Relaxed structures from a DFT study of cyclo[C(CH2)CCHCHCH] adsorbed on Sc/Si-terminated ScSi(010) (axes c < a < b)

They can include metastable forms and reference structures, such as a clean host or a free molecule. Learned potentials proposed many of the starting structures, and made any amorphous part.

A slab (C6H5Sc32Si32), relaxed in rev-vdW-DF2 with the first 32 atoms held:
75
Lattice="10.8048 0 0 -0.896 10.7675 0 0 0 25" pbc="T T F"
Sc 0.619 0.673 6
Sc 6.022 0.673 6
Sc 3.096 3.365 6
Sc 8.499 3.365 6
Sc 0.171 6.057 6
Sc 5.574 6.057 6
Sc 2.648 8.749 6
Sc 8.051 8.749 6
Si 3.321 0.673 6.562
Si 8.723 0.673 6.562
Si 0.395 3.365 6.562
Si 5.798 3.365 6.562
Si 2.873 6.057 6.562
Si 8.275 6.057 6.562
Si -0.053 8.749 6.562
Si 5.35 8.749 6.562
Si 4.559 2.019 8.182
Si 9.961 2.019 8.182
Si 1.634 4.711 8.182
Si 7.036 4.711 8.182
Si 4.111 7.403 8.182
Si 9.514 7.403 8.182
Si 1.186 10.095 8.182
Si 6.588 10.095 8.182
Sc 1.858 2.019 8.744
Sc 7.26 2.019 8.744
Sc 4.335 4.711 8.744
Sc 9.738 4.711 8.744
Sc 1.41 7.403 8.744
Sc 6.812 7.403 8.744
Sc 3.887 10.095 8.744
Sc 9.289 10.095 8.744
Sc 9.957 2.014 10.944
Sc 7.05 4.703 10.912
Sc 4.092 7.421 10.926
Sc 1.191 10.075 10.936
Sc 4.572 2.023 10.951
Sc 1.625 4.707 10.953
Sc 9.525 7.387 10.953
Sc 6.58 10.109 10.958
Si 6.84 7.44 11.428
Si 1.866 2.015 11.491
Si 7.249 2.019 11.534
Si 4.309 4.693 11.468
Si 9.746 4.713 11.532
Si 1.408 7.376 11.544
Si 3.894 10.103 11.535
Si 9.285 10.079 11.505
Si 5.574 6.108 12.847
Si 8.521 3.337 13.133
Si 3.108 3.355 13.125
Si 2.636 8.751 13.119
Si 0.626 0.663 13.162
Si 6.021 0.695 13.214
Si 0.172 6.042 13.211
Si 8.032 8.709 13.163
Sc 8.737 0.647 13.598
Sc 3.312 0.677 13.589
Sc 0.417 3.347 13.602
Sc -0.07 8.746 13.598
Sc 5.848 3.608 13.748
Sc 8.107 5.96 13.689
Sc 5.314 8.611 13.815
Sc 3.078 6.049 13.932
C 6.412 5.147 15.484
C 4.676 7.143 15.469
C 5.058 5.745 15.694
H 7.183 5.876 15.832
C 3.344 7.232 16.018
H 2.764 8.151 16.093
H 6.556 4.268 16.154
C 3.933 5.035 16.2
C 2.864 5.954 16.404
H 3.918 3.981 16.485
H 1.9 5.725 16.857

A slab (C6H5Sc32Si32), relaxed in rev-vdW-DF2 with the first 32 atoms held:
75
Lattice="10.8048 0 0 -0.896 10.7675 0 0 0 25" pbc="T T F"
Sc 0.619 0.673 6
Sc 6.022 0.673 6
Sc 3.096 3.365 6
Sc 8.499 3.365 6
Sc 0.171 6.057 6
Sc 5.574 6.057 6
Sc 2.648 8.749 6
Sc 8.051 8.749 6
Si 3.321 0.673 6.562
Si 8.723 0.673 6.562
Si 0.395 3.365 6.562
Si 5.798 3.365 6.562
Si 2.873 6.057 6.562
Si 8.275 6.057 6.562
Si -0.053 8.749 6.562
Si 5.35 8.749 6.562
Si 4.559 2.019 8.182
Si 9.961 2.019 8.182
Si 1.634 4.711 8.182
Si 7.036 4.711 8.182
Si 4.111 7.403 8.182
Si 9.514 7.403 8.182
Si 1.186 10.095 8.182
Si 6.588 10.095 8.182
Sc 1.858 2.019 8.744
Sc 7.26 2.019 8.744
Sc 4.335 4.711 8.744
Sc 9.738 4.711 8.744
Sc 1.41 7.403 8.744
Sc 6.812 7.403 8.744
Sc 3.887 10.095 8.744
Sc 9.289 10.095 8.744
Sc 9.998 1.991 10.949
Sc 4.57 2.062 10.934
Sc 7.005 4.742 10.943
Sc 4.106 7.399 10.922
Sc 9.471 7.401 10.938
Sc 1.171 10.101 10.903
Sc 6.622 10.102 10.946
Sc 1.636 4.676 10.95
Si 3.914 10.134 11.44
Si 7.282 2.036 11.466
Si 9.726 4.699 11.457
Si 1.364 7.368 11.457
Si 1.892 2.001 11.557
Si 4.312 4.735 11.572
Si 6.783 7.432 11.556
Si 9.311 10.07 11.577
Si 2.611 8.767 12.842
Si 6.074 0.72 13.089
Si 8.513 3.367 13.145
Si 0.131 6.007 13.061
Si 0.67 0.641 13.217
Si 3.11 3.363 13.225
Si 5.554 6.094 13.186
Si 8.024 8.749 13.235
Sc 8.734 0.692 13.596
Sc 0.396 3.365 13.597
Sc 5.824 3.377 13.589
Sc 8.277 6.044 13.58
Sc 3.441 0.551 13.675
Sc 0.091 8.658 13.819
Sc 5.093 8.83 13.784
Sc 2.843 6.253 13.899
C 1.625 7.856 15.398
C 3.598 9.591 15.465
C 3.015 8.248 15.667
H 2.879 10.381 15.786
C 1.546 6.516 15.929
H 0.634 5.923 15.984
H 4.492 9.758 16.104
C 3.733 7.123 16.179
C 2.819 6.05 16.358
H 4.775 7.124 16.505
H 3.046 5.085 16.809

A slab (C6H5Sc32Si32), relaxed in rev-vdW-DF2 with the first 32 atoms held:
75
Lattice="10.8048 0 0 -0.896 10.7675 0 0 0 25" pbc="T T F"
Sc 0.619 0.673 6
Sc 6.022 0.673 6
Sc 3.096 3.365 6
Sc 8.499 3.365 6
Sc 0.171 6.057 6
Sc 5.574 6.057 6
Sc 2.648 8.749 6
Sc 8.051 8.749 6
Si 3.321 0.673 6.562
Si 8.723 0.673 6.562
Si 0.395 3.365 6.562
Si 5.798 3.365 6.562
Si 2.873 6.057 6.562
Si 8.275 6.057 6.562
Si -0.053 8.749 6.562
Si 5.35 8.749 6.562
Si 4.559 2.019 8.182
Si 9.961 2.019 8.182
Si 1.634 4.711 8.182
Si 7.036 4.711 8.182
Si 4.111 7.403 8.182
Si 9.514 7.403 8.182
Si 1.186 10.095 8.182
Si 6.588 10.095 8.182
Sc 1.858 2.019 8.744
Sc 7.26 2.019 8.744
Sc 4.335 4.711 8.744
Sc 9.738 4.711 8.744
Sc 1.41 7.403 8.744
Sc 6.812 7.403 8.744
Sc 3.887 10.095 8.744
Sc 9.289 10.095 8.744
Sc 4.558 1.995 10.938
Sc 9.947 2.029 10.934
Sc 1.619 4.706 10.928
Sc 4.117 7.403 10.941
Sc 9.531 7.413 10.932
Sc 1.19 10.088 10.936
Sc 6.582 10.116 10.942
Sc 7.037 4.712 10.954
Si 1.852 2.013 11.478
Si 7.244 2.029 11.526
Si 4.32 4.674 11.479
Si 9.734 4.717 11.508
Si 1.421 7.399 11.505
Si 6.837 7.449 11.465
Si 3.893 10.084 11.522
Si 9.287 10.104 11.484
Si 5.598 6.045 12.965
Si 3.068 3.334 13.115
Si 2.638 8.757 13.146
Si 8.055 8.781 13.126
Si 0.614 0.676 13.151
Si 6.017 0.666 13.194
Si 8.495 3.366 13.154
Si 0.185 6.058 13.163
Sc 3.308 0.671 13.579
Sc 8.729 0.68 13.582
Sc 0.393 3.359 13.57
Sc 2.938 6.055 13.623
Sc -0.058 8.755 13.572
Sc 5.759 3.434 13.732
Sc 8.258 6.097 13.651
Sc 5.35 8.686 13.709
C 5.305 5.192 15.174
C 6.263 6.284 15.59
C 4.036 5.702 15.687
H 3.135 5.083 15.819
C 7.626 6.069 15.88
C 5.498 7.477 15.921
H 7.949 5.035 16.045
C 4.151 7.048 16.092
H 8.165 6.835 16.443
H 3.357 7.653 16.533
H 5.925 8.33 16.461

A slab (C6H5Sc32Si32), relaxed in rev-vdW-DF2 with the first 32 atoms held:
75
Lattice="10.8048 0 0 -0.896 10.7675 0 0 0 25" pbc="T T F"
Sc 0.619 0.673 6
Sc 6.022 0.673 6
Sc 3.096 3.365 6
Sc 8.499 3.365 6
Sc 0.171 6.057 6
Sc 5.574 6.057 6
Sc 2.648 8.749 6
Sc 8.051 8.749 6
Si 3.321 0.673 6.562
Si 8.723 0.673 6.562
Si 0.395 3.365 6.562
Si 5.798 3.365 6.562
Si 2.873 6.057 6.562
Si 8.275 6.057 6.562
Si -0.053 8.749 6.562
Si 5.35 8.749 6.562
Si 4.559 2.019 8.182
Si 9.961 2.019 8.182
Si 1.634 4.711 8.182
Si 7.036 4.711 8.182
Si 4.111 7.403 8.182
Si 9.514 7.403 8.182
Si 1.186 10.095 8.182
Si 6.588 10.095 8.182
Sc 1.858 2.019 8.744
Sc 7.26 2.019 8.744
Sc 4.335 4.711 8.744
Sc 9.738 4.711 8.744
Sc 1.41 7.403 8.744
Sc 6.812 7.403 8.744
Sc 3.887 10.095 8.744
Sc 9.289 10.095 8.744
Sc 9.967 1.992 10.915
Sc 1.636 4.713 10.948
Sc 7.022 4.708 10.934
Sc 4.13 7.408 10.937
Sc 1.181 10.121 10.942
Sc 6.595 10.061 10.942
Sc 4.53 2.034 10.959
Sc 9.508 7.4 10.952
Si 7.224 1.974 11.411
Si 4.322 4.708 11.539
Si 9.751 4.715 11.498
Si 1.414 7.413 11.454
Si 6.828 7.386 11.535
Si 3.886 10.107 11.499
Si 9.291 10.083 11.533
Si 1.838 2.044 11.567
Si 8.474 3.273 12.883
Si 0.195 6.11 13.067
Si 5.562 6.077 13.141
Si 2.64 8.751 13.149
Si 0.621 0.68 13.185
Si 6.037 0.701 13.158
Si 3.08 3.377 13.217
Si 8.055 8.702 13.2
Sc 3.339 0.667 13.606
Sc 8.736 0.689 13.61
Sc 2.839 6.072 13.596
Sc -0.048 8.734 13.604
Sc 5.334 8.773 13.588
Sc 5.934 3.437 13.712
Sc 0.158 3.431 13.905
Sc 8.312 5.79 13.9
C 7.42 4.017 15.547
C 9.718 5.106 15.52
C 8.889 3.942 15.728
H 6.953 3.023 15.757
C 0.227 4.709 15.972
C 9.719 2.833 16.101
H 1.088 5.378 16.064
C 0.232 3.34 16.337
H 6.981 4.739 16.259
H 9.365 1.845 16.417
H 1.066 2.773 16.752
